Relaxed structures from a DFT study of N on C's site in C (Fd-3m)

They can include metastable forms and reference structures, such as a clean host or a free molecule. Learned potentials proposed many of the starting structures, and made any amorphous part.

A periodic cell (C255N, charge +1), relaxed in DD-r2SCAN (17.3% exact exchange):
256
Lattice="-7.0913 7.0913 7.0913 7.0913 -7.0913 7.0913 7.0913 7.0913 -7.0913" pbc="T T T"
C 6.204 6.205 -6.204
C 7.09 5.318 -5.318
C 5.317 7.091 -5.317
C 6.204 4.432 -4.432
C 4.431 6.205 -4.431
C 3.545 3.546 -3.545
C 7.09 3.546 -3.545
C 5.317 5.318 -3.545
C 3.544 7.091 -3.545
C 2.659 2.659 -2.659
C 6.203 2.659 -2.659
C 9.747 2.659 -2.659
C 4.431 4.432 -2.659
C 7.976 4.432 -2.659
C 2.657 6.204 -2.658
C 6.204 6.205 -2.659
C 4.431 7.977 -2.659
C 2.658 9.751 -2.659
C 3.545 1.773 -1.772
C 7.09 1.773 -1.772
C 10.637 1.78 -1.774
C 1.772 3.545 -1.773
C 5.317 3.546 -1.772
C 8.862 3.547 -1.771
C 3.544 5.318 -1.773
C 7.09 5.319 -1.772
C 1.771 7.091 -1.773
C 5.317 7.091 -1.773
C 3.544 8.864 -1.773
C 1.772 10.637 -1.772
C 2.658 0.886 -0.886
C 6.203 0.886 -0.886
C 4.431 2.659 -0.886
C 7.976 2.659 -0.886
C 2.658 4.432 -0.886
C 6.204 4.433 -0.885
C 0.885 6.205 -0.886
C 4.431 6.205 -0.886
C 2.658 7.978 -0.886
C 0.886 9.751 -0.885
C 0 -0.001 0.001
C 3.545 0 0.001
C 7.09 0 0
C 10.636 0 0.001
C 1.771 1.772 -0.001
C 5.317 1.773 0
C 8.864 1.774 -0.001
C -0.001 3.545 0.001
C 3.544 3.545 0
C 7.09 3.546 0.001
C 1.771 5.318 0
C 5.316 5.32 0.002
C -0.001 7.091 0
C 3.543 7.09 -0.001
C 1.773 8.863 0.002
C -0.001 10.637 0.001
C 2.658 -0.886 0.887
C 6.204 -0.886 0.887
C 9.749 -0.887 0.887
C 0.885 0.886 0.887
C 4.431 0.887 0.887
C 7.977 0.886 0.886
C 11.522 0.886 0.888
C -0.887 2.659 0.888
C 2.657 2.66 0.886
C 6.204 2.659 0.887
C 9.75 2.659 0.887
C 0.885 4.432 0.887
C 4.431 4.432 0.887
C 7.977 4.432 0.887
C -0.887 6.204 0.886
C 2.658 6.204 0.886
C 6.206 6.206 0.888
C 0.885 7.978 0.887
C 4.431 7.978 0.884
C -0.888 9.751 0.887
C 2.659 9.753 0.888
C 0.885 11.524 0.887
C 3.545 -1.773 1.774
C 7.091 -1.772 1.772
C 10.636 -1.773 1.773
C 1.772 0 1.774
C 5.317 0.001 1.773
C 8.863 0 1.773
C -0.001 1.773 1.774
C 3.544 1.773 1.773
C 7.091 1.773 1.773
C 10.636 1.773 1.774
C -1.774 3.546 1.774
C 1.771 3.545 1.773
C 5.317 3.545 1.773
C 8.863 3.546 1.774
C -0.001 5.318 1.773
C 3.543 5.317 1.772
C 7.09 5.318 1.774
C 1.771 7.09 1.772
C 5.311 7.093 1.775
C -0.002 8.864 1.773
C 3.546 8.857 1.775
C -1.774 10.637 1.773
C 1.771 10.637 1.774
C 6.204 -2.657 2.66
C 9.75 -2.659 2.66
C 0.886 -0.887 2.659
C 4.431 -0.885 2.659
C 7.976 -0.886 2.66
C -0.887 0.886 2.66
C 2.658 0.887 2.66
C 6.204 0.887 2.659
C 9.749 0.886 2.66
C -2.661 2.659 2.66
C 0.885 2.659 2.66
C 4.431 2.659 2.659
C 7.977 2.659 2.66
C -0.887 4.432 2.66
C 2.658 4.432 2.66
C 6.204 4.431 2.659
C -2.66 6.205 2.66
C 0.885 6.205 2.66
C 4.431 6.202 2.66
C -0.888 7.977 2.659
C 2.655 7.978 2.66
C -2.66 9.751 2.659
C 0.884 9.751 2.659
C 1.773 -1.774 3.547
C 5.317 -1.771 3.546
C 8.862 -1.774 3.545
C -0.001 -0.001 3.546
C 3.544 0.001 3.546
C 7.09 0 3.546
C -1.774 1.773 3.546
C 1.772 1.773 3.546
C 5.317 1.773 3.546
C 8.863 1.773 3.546
C -3.547 3.546 3.546
C -0.001 3.546 3.546
C 3.544 3.545 3.546
C 7.09 3.545 3.546
C -1.774 5.318 3.546
C 1.773 5.32 3.545
C 5.317 5.316 3.546
C -3.546 7.091 3.546
C -0.002 7.091 3.546
C 3.546 7.093 3.539
C -1.774 8.864 3.546
C 1.769 8.864 3.546
C 3.546 -3.547 3.553
C 6.211 -4.425 4.44
C 4.431 -2.657 4.432
C 7.976 -2.66 4.435
C 2.658 -0.886 4.432
C 6.204 -0.885 4.433
C 0.885 0.886 4.432
C 4.431 0.887 4.433
C 7.977 0.887 4.433
C -0.887 2.659 4.432
C 2.658 2.659 4.433
C 6.204 2.659 4.433
C -2.661 4.432 4.432
C 0.886 4.433 4.433
C 4.431 4.431 4.433
C 7.976 4.432 4.432
C -4.433 6.205 4.432
C -0.888 6.205 4.433
C 2.659 6.206 4.435
C 6.204 6.202 4.432
C -2.66 7.977 4.433
C 0.884 7.977 4.433
C 4.424 7.971 4.44
C 5.311 -3.547 5.317
C 3.543 -1.772 5.32
C 7.09 -1.773 5.319
C 1.771 0 5.319
C 5.317 0.001 5.319
C -0.001 1.773 5.318
C 3.544 1.773 5.319
C 7.091 1.773 5.319
C -1.774 3.546 5.318
C 1.772 3.546 5.319
C 5.317 3.545 5.319
C -3.547 5.318 5.319
C -0.001 5.319 5.319
C 3.545 5.318 5.319
C 7.091 5.317 5.32
C -5.319 7.09 5.32
C -1.774 7.091 5.319
C 1.771 7.092 5.319
C 5.324 7.093 5.317
C 6.204 -6.205 6.208
C 4.431 -4.432 6.208
C 7.976 -4.429 6.204
C 2.658 -2.659 6.206
C 6.206 -2.66 6.204
C 0.885 -0.887 6.205
C 4.431 -0.886 6.205
C -0.887 0.886 6.204
C 2.657 0.886 6.206
C 6.204 0.887 6.206
C -2.661 2.659 6.204
C 0.885 2.659 6.205
C 4.431 2.659 6.206
C -4.433 4.432 6.205
C -0.888 4.432 6.205
C 2.658 4.432 6.206
C 6.204 4.432 6.205
C -6.206 6.204 6.206
C -2.661 6.204 6.206
C 0.885 6.205 6.206
C 4.428 6.206 6.204
C 2.659 7.975 6.204
C 5.317 -5.318 7.094
C 3.543 -3.545 7.093
C 1.771 -1.772 7.092
C 5.316 -1.774 7.091
C -0.001 0 7.091
C 3.544 0 7.092
C -1.774 1.773 7.09
C 1.771 1.774 7.093
C 5.317 1.773 7.092
C -3.546 3.545 7.091
C 0 3.547 7.091
C 3.545 3.546 7.091
C -5.319 5.318 7.092
C -1.773 5.317 7.093
C 1.772 5.319 7.091
C 5.319 5.32 7.091
C 4.431 -2.659 7.978
C 2.658 -0.887 7.978
C 0.884 0.884 7.979
C 4.431 0.886 7.978
C -0.888 2.659 7.975
C 2.658 2.659 7.978
C -2.663 4.431 7.979
C 0.886 4.432 7.978
C 4.43 4.433 7.977
C 3.544 -1.773 8.865
C 1.772 0 8.865
C 5.317 -0.001 8.864
C -0.003 1.78 8.866
C 3.545 1.773 8.864
C -1.767 3.544 8.866
C 1.773 3.547 8.863
C 0.884 -0.885 9.748
C -0.88 0.879 9.744
C -2.667 2.666 9.744
C -4.432 4.431 9.748
C 2.657 -2.659 9.751
C 2.659 0.886 9.751
C 0.888 2.659 9.751
C 1.771 -1.772 10.639
C -0.003 0.002 10.644
N -1.774 1.773 10.637
C 1.774 1.773 10.637
C -0.003 3.544 10.631
C 0.888 0.887 11.524
C -0.003 1.766 12.409

A periodic cell (C255N, net moment 1 μB), relaxed in DD-r2SCAN (17.3% exact exchange):
256
Lattice="-7.0913 7.0913 7.0913 7.0913 -7.0913 7.0913 7.0913 7.0913 -7.0913" pbc="T T T"
C 7.09 5.319 -5.32
C 6.204 4.433 -4.434
C 4.433 6.206 -4.434
C 7.98 6.201 -4.432
C 3.545 3.547 -3.546
C 5.318 5.319 -3.547
C 8.868 5.312 -3.545
C 3.549 7.096 -3.547
C 7.092 7.089 -3.546
C 2.66 2.662 -2.656
C 4.432 4.432 -2.661
C 7.978 4.43 -2.66
C 2.666 6.213 -2.661
C 6.205 6.204 -2.661
C 4.433 7.98 -2.661
C 3.545 1.772 -1.771
C 5.318 3.543 -1.775
C 8.865 3.544 -1.774
C 1.784 3.552 -1.766
C 3.548 5.32 -1.774
C 7.091 5.316 -1.774
C 1.773 7.095 -1.774
C 5.318 7.091 -1.775
C 3.544 8.865 -1.775
C 2.66 0.887 -0.883
C 6.204 0.884 -0.885
C 0.911 2.662 -0.86
C 4.432 2.657 -0.886
C 7.978 2.658 -0.888
C 2.665 4.434 -0.884
C 6.204 4.428 -0.89
C 0.888 6.212 -0.884
C 4.432 6.202 -0.891
C 7.977 6.203 -0.887
C 2.655 7.978 -0.891
C 6.203 7.976 -0.888
C 4.429 9.75 -0.888
C 2.657 11.524 -0.887
C 3.545 -0.002 0.002
C 1.786 1.775 0.015
C 5.318 1.771 0.001
C 8.868 1.773 -0.006
C 3.548 3.544 0.002
C 7.091 3.544 -0.001
C 0.006 3.552 0.013
C 1.772 5.319 0.001
C 5.317 5.311 -0.007
C 8.863 5.318 0
C -0.003 7.095 0.002
C 3.54 7.087 -0.008
C 7.087 7.088 -0.001
C 1.764 8.864 -0.007
C 5.314 8.861 -0.004
C 3.541 10.634 -0.001
C 1.771 12.41 0
C 6.204 -0.89 0.89
C 13.296 -0.883 0.883
C 0.888 0.887 0.888
C 4.433 0.884 0.888
C 7.98 0.886 0.884
C 11.524 0.888 0.883
C -0.885 2.662 0.889
C 2.666 2.657 0.895
C 6.205 2.657 0.886
C 9.752 2.66 0.883
C 0.888 4.434 0.894
C 4.432 4.427 0.884
C 7.977 4.431 0.885
C -0.889 6.213 0.895
C 2.655 6.202 0.884
C 6.2 6.192 0.874
C 0.88 7.978 0.884
C 4.422 7.969 0.872
C 2.645 9.747 0.874
C 0.884 11.524 0.885
C 5.308 7.066 1.748
C 3.519 8.855 1.748
C 7.09 -1.777 1.778
C 10.637 -1.771 1.771
C 1.773 -0.002 1.774
C 5.318 -0.003 1.774
C 8.864 0.001 1.771
C 12.41 0.001 1.771
C 0 1.772 1.774
C 3.549 1.771 1.778
C 7.092 1.772 1.771
C 10.637 1.774 1.771
C -1.774 3.547 1.774
C 1.773 3.544 1.777
C 5.318 3.543 1.773
C 8.863 3.546 1.771
C -0.003 5.32 1.777
C 3.54 5.31 1.769
C 7.087 5.317 1.77
C -1.776 7.096 1.778
C 1.763 7.087 1.769
C -0.004 8.865 1.773
C 1.77 10.634 1.77
C 6.157 7.957 2.639
C 4.41 9.703 2.639
C 6.206 -2.667 2.673
C 9.751 -2.656 2.66
C 4.433 -0.89 2.662
C 7.979 -0.885 2.66
C -0.886 0.886 2.659
C 2.66 0.884 2.661
C 6.205 0.885 2.659
C 9.751 0.888 2.657
C 0.885 2.657 2.661
C 4.433 2.657 2.662
C 7.977 2.659 2.658
C -0.889 4.432 2.661
C 2.655 4.427 2.66
C 6.203 4.43 2.658
C 9.746 4.435 2.659
C -2.663 6.206 2.661
C 0.88 6.202 2.66
C 4.422 6.19 2.651
C 7.966 6.212 2.658
C -0.89 7.98 2.662
C 2.643 7.969 2.651
C 0.883 9.75 2.658
C 2.666 11.513 2.658
N 5.182 8.729 3.411
C 5.32 -1.776 3.549
C 8.877 -1.759 3.549
C 3.546 -0.003 3.547
C 7.091 0.001 3.546
C -1.773 1.773 3.545
C 1.772 1.771 3.547
C 5.318 1.772 3.547
C 8.863 1.774 3.544
C -0.003 3.543 3.547
C 3.544 3.543 3.547
C 7.09 3.545 3.545
C 10.634 3.547 3.545
C -1.776 5.319 3.547
C 1.764 5.311 3.546
C 5.314 5.314 3.543
C 8.857 5.323 3.546
C -0.004 7.091 3.547
C 3.519 7.066 3.537
C 7.07 7.104 3.55
C -1.775 8.865 3.547
C 1.768 8.861 3.543
C -0.001 10.636 3.545
C 3.557 10.617 3.55
C 7.112 -3.523 3.572
C 4.444 -2.667 4.435
C 8.003 -2.633 4.436
C 2.661 -0.89 4.433
C 6.206 -0.884 4.435
C 0.886 0.884 4.433
C 4.43 0.885 4.434
C 7.976 0.888 4.431
C -0.889 2.658 4.432
C 2.657 2.657 4.434
C 6.203 2.659 4.431
C 9.748 2.661 4.431
C -2.662 4.433 4.433
C 0.881 4.428 4.433
C 4.429 4.43 4.432
C 7.974 4.434 4.431
C -0.89 6.204 4.434
C 2.645 6.192 4.429
C 6.2 6.206 4.429
C -2.661 7.977 4.434
C 0.883 7.976 4.432
C 4.41 7.957 4.385
C -0.888 9.749 4.431
C 2.659 9.747 4.429
C 6.354 -4.282 4.583
C 7.112 -5.293 5.341
C 5.343 -3.523 5.341
C 3.549 -1.777 5.318
C 7.097 -1.761 5.326
C 1.772 -0.002 5.319
C 5.317 0.001 5.32
C -0.002 1.771 5.319
C 3.542 1.772 5.321
C 7.088 1.774 5.317
C -1.776 3.545 5.319
C 1.77 3.544 5.32
C 5.316 3.545 5.318
C 8.861 3.547 5.317
C -3.549 5.319 5.319
C -0.003 5.316 5.32
C 3.541 5.317 5.316
C 7.088 5.321 5.317
C -1.775 7.089 5.321
C 1.77 7.088 5.316
C 5.321 7.104 5.299
C -0.001 8.863 5.318
C 3.557 8.868 5.299
C 6.206 -6.192 6.198
C 4.444 -4.43 6.198
C 2.661 -2.661 6.204
C 6.207 -2.633 6.231
C 4.432 -0.885 6.208
C 2.655 0.886 6.208
C 6.202 0.888 6.205
C 0.883 2.658 6.207
C 4.429 2.659 6.206
C 7.972 2.66 6.201
C -0.889 4.43 6.207
C 2.657 4.431 6.206
C 6.202 4.434 6.203
C -2.661 6.201 6.208
C 0.884 6.203 6.206
C 4.43 6.212 6.195
C 2.666 7.976 6.195
C 7.09 -7.087 7.088
C 5.32 -5.316 7.089
C 3.549 -3.546 7.088
C 5.32 -1.759 7.106
C 3.542 0.001 7.093
C 1.765 1.773 7.097
C 5.315 1.774 7.092
C -0.003 3.544 7.094
C 3.542 3.546 7.092
C 7.088 3.547 7.09
C -1.774 5.312 7.097
C 1.771 5.318 7.092
C 5.317 5.323 7.086
C -0.001 7.089 7.092
C 3.547 7.093 7.086
C 4.432 -2.656 7.98
C 2.655 -0.885 7.979
C 0.875 0.885 7.986
C 4.429 0.888 7.98
C -0.891 2.656 7.979
C 2.654 2.66 7.981
C 6.202 2.661 7.977
C -2.662 4.422 7.986
C 0.884 4.431 7.981
C 4.43 4.435 7.975
C -4.432 6.202 7.979
C 2.659 6.206 7.975
C 3.542 -1.771 8.866
C 1.766 0.002 8.867
C -0.021 1.776 8.877
C 3.542 1.774 8.866
C -1.77 3.526 8.877
C 1.768 3.545 8.869
C 5.317 3.547 8.862
C -3.545 5.313 8.867
C 4.43 -4.431 9.75
C 2.655 0.889 9.753
C 0.878 2.662 9.764
C 4.43 2.66 9.75
C 3.542 0.001 10.638
C 1.769 1.776 10.64
C 2.654 -0.883 11.524
C 0.878 0.9 11.526
C 1.768 0.004 12.41
C 0.884 -0.884 13.295

A periodic cell (C255N, charge -1), relaxed in DD-r2SCAN (17.3% exact exchange):
256
Lattice="-7.0913 7.0913 7.0913 7.0913 -7.0913 7.0913 7.0913 7.0913 -7.0913" pbc="T T T"
C 3.544 3.547 -3.546
C 5.319 5.319 -3.548
C 8.87 5.31 -3.545
C 3.552 7.099 -3.547
C 7.092 7.088 -3.546
C 2.659 2.662 -2.656
C 4.432 4.432 -2.662
C 7.98 4.428 -2.661
C 2.67 6.217 -2.663
C 6.206 6.203 -2.662
C 4.434 7.981 -2.663
C 3.544 1.772 -1.771
C 5.319 3.542 -1.776
C 8.867 3.542 -1.776
C 1.784 3.553 -1.765
C 3.549 5.32 -1.776
C 7.092 5.315 -1.776
C 5.318 7.09 -1.776
C 3.543 8.865 -1.776
C 2.66 0.888 -0.881
C 0.916 2.657 -0.855
C 4.432 2.656 -0.886
C 7.98 2.657 -0.89
C 2.664 4.433 -0.885
C 6.204 4.425 -0.893
C 0.886 6.211 -0.885
C 4.431 6.2 -0.894
C 7.977 6.203 -0.887
C 2.653 7.978 -0.894
C 6.202 7.975 -0.889
C 4.428 9.749 -0.889
C 2.656 11.524 -0.887
C 3.546 -0.003 0.002
C 1.793 1.777 0.022
C 5.319 1.77 0.001
C 8.87 1.773 -0.008
C 3.549 3.542 0.002
C 7.092 3.542 -0.003
C 0.006 3.553 0.013
C 1.771 5.318 0
C 5.317 5.306 -0.012
C 8.864 5.317 -0.001
C 3.538 7.085 -0.012
C 7.086 7.086 -0.002
C 1.759 8.864 -0.012
C 5.312 8.859 -0.005
C 3.539 10.633 -0.002
C 1.77 12.411 -0.001
C 6.205 -0.892 0.892
C 13.297 -0.881 0.881
C 0.89 0.888 0.889
C 4.434 0.883 0.89
C 7.981 0.886 0.882
C 11.526 0.89 0.88
C -0.885 2.662 0.888
C 2.67 2.655 0.899
C 6.206 2.656 0.885
C 9.754 2.661 0.881
C 0.886 4.433 0.893
C 4.431 4.424 0.882
C 7.977 4.431 0.885
C -0.892 6.217 0.899
C 2.653 6.2 0.882
C 6.198 6.184 0.866
C 0.877 7.978 0.882
C 4.418 7.965 0.866
C 2.638 9.745 0.866
C 0.884 11.524 0.885
C 5.309 7.054 1.736
C 3.507 8.856 1.736
C 7.089 -1.779 1.782
C 10.637 -1.771 1.77
C 1.774 -0.003 1.775
C 5.319 -0.004 1.775
C 8.865 0.001 1.77
C 12.41 0.002 1.769
C 0 1.772 1.773
C 3.552 1.771 1.781
C 7.092 1.772 1.77
C 10.638 1.774 1.769
C -1.774 3.547 1.773
C 1.773 3.542 1.778
C 5.318 3.542 1.772
C 8.864 3.546 1.77
C -0.004 5.32 1.778
C 3.538 5.306 1.767
C 7.086 5.316 1.768
C -1.776 7.099 1.781
C 1.76 7.085 1.767
C -0.005 8.865 1.772
C 1.769 10.633 1.768
C -0.001 12.411 1.77
C 4.418 6.184 2.647
C 2.638 7.965 2.647
C 6.138 7.951 2.633
C 4.404 9.685 2.633
C 6.209 -2.673 2.678
C 9.751 -2.654 2.661
C 0.89 -0.891 2.659
C 4.435 -0.893 2.664
C 7.982 -0.884 2.661
C 11.525 -0.884 2.656
C -0.885 0.886 2.658
C 2.661 0.883 2.663
C 6.206 0.884 2.659
C 9.752 0.889 2.656
C 0.885 2.656 2.661
C 4.434 2.655 2.663
C 7.977 2.659 2.657
C -0.891 4.432 2.661
C 2.653 4.424 2.66
C 6.202 4.429 2.657
C 0.877 6.2 2.66
C 7.962 6.215 2.659
C -0.891 7.981 2.663
C 0.883 9.749 2.657
C -0.887 11.524 2.657
C 2.669 11.508 2.659
N 5.104 8.651 3.333
C 3.547 -0.004 3.548
C 7.091 0 3.546
C -1.773 1.774 3.545
C 1.772 1.77 3.547
C 5.318 1.771 3.547
C 8.863 1.774 3.543
C -0.005 3.542 3.547
C 3.543 3.542 3.547
C 7.089 3.546 3.544
C 10.633 3.548 3.545
C -1.777 5.319 3.547
C 1.759 5.306 3.546
C 5.312 5.313 3.541
C 8.854 5.325 3.546
C -0.005 7.09 3.547
C 3.507 7.054 3.538
C -1.775 8.865 3.547
C 1.766 8.859 3.541
C -0.001 10.636 3.544
C 7.109 -3.527 3.594
C 5.322 -1.781 3.551
C 8.884 -1.752 3.551
C 7.064 7.109 3.55
C 3.563 10.611 3.55
C 4.449 -2.673 4.438
C 8.007 -2.629 4.43
C 2.663 -0.892 4.434
C 6.207 -0.885 4.435
C 0.886 0.884 4.433
C 4.43 0.884 4.435
C 7.976 0.888 4.43
C -0.889 2.658 4.432
C 2.656 2.656 4.434
C 6.202 2.659 4.431
C 9.748 2.661 4.43
C -2.663 4.433 4.433
C 0.878 4.425 4.433
C 4.428 4.429 4.431
C 7.973 4.435 4.43
C -0.891 6.203 4.434
C 2.638 6.184 4.427
C 6.198 6.208 4.427
C -2.662 7.977 4.435
C 0.883 7.975 4.431
C 4.404 7.951 4.367
C -0.888 9.749 4.431
C 2.662 9.745 4.427
C 6.371 -4.265 4.599
C 7.109 -5.271 5.338
C 5.365 -3.527 5.338
C 3.553 -1.779 5.318
C 7.097 -1.761 5.326
C 1.773 -0.003 5.319
C 5.317 0 5.32
C 8.864 0.004 5.316
C -0.002 1.77 5.319
C 3.542 1.772 5.321
C 7.086 1.774 5.315
C -1.776 3.545 5.319
C 1.768 3.542 5.321
C 5.315 3.546 5.318
C 8.86 3.547 5.316
C -3.55 5.319 5.319
C -0.004 5.315 5.321
C 3.539 5.316 5.315
C 7.087 5.323 5.316
C -1.775 7.088 5.321
C 1.769 7.086 5.315
C 5.321 7.109 5.293
C -0.001 8.862 5.318
C 3.563 8.868 5.293
C 6.209 -6.187 6.191
C 4.449 -4.427 6.191
C 2.663 -2.661 6.203
C 6.202 -2.629 6.236
C 4.432 -0.884 6.211
C 2.654 0.886 6.21
C 6.201 0.888 6.205
C 0.882 2.657 6.209
C 4.428 2.659 6.206
C 7.969 2.66 6.198
C -0.89 4.428 6.209
C 2.656 4.431 6.206
C 6.202 4.435 6.202
C -2.661 6.2 6.21
C 0.884 6.203 6.206
C 4.43 6.215 6.191
C -0.887 7.975 6.206
C 2.669 7.977 6.191
C 7.089 -7.083 7.085
C 5.322 -5.314 7.084
C 3.553 -3.547 7.085
C 5.322 -1.752 7.113
C 3.542 0.001 7.094
C 7.087 0.004 7.093
C 1.763 1.773 7.099
C 5.314 1.774 7.092
C -0.004 3.542 7.096
C 3.541 3.546 7.093
C 7.087 3.547 7.088
C -1.774 5.31 7.099
C 1.77 5.317 7.093
C 5.317 5.325 7.083
C -0.001 7.088 7.093
C 3.547 7.094 7.084
C 4.432 -2.654 7.98
C 2.654 -0.885 7.98
C 0.87 0.886 7.989
C 4.427 0.889 7.981
C -0.893 2.654 7.982
C 2.653 2.661 7.983
C 6.201 2.661 7.976
C -2.661 4.417 7.989
C 0.883 4.43 7.983
C 4.43 4.436 7.974
C -4.432 6.201 7.98
C 2.66 6.206 7.974
C 3.542 -1.771 8.866
C 1.764 0.003 8.868
C -0.027 1.777 8.883
C 3.54 1.774 8.867
C -1.77 3.52 8.883
C 1.765 3.545 8.873
C 5.316 3.548 8.862
C -3.544 5.31 8.868
C 4.43 -4.43 9.749
C 2.654 -2.655 9.75
C 4.427 -0.884 9.754
C 2.652 0.89 9.755
C 0.871 2.665 9.769
C 4.429 2.661 9.751
C 3.54 0.002 10.639
C 1.764 1.777 10.642
C 2.652 -0.881 11.526
C 0.871 0.904 11.529
C 1.765 0.008 12.409
C 0.883 -0.881 13.295
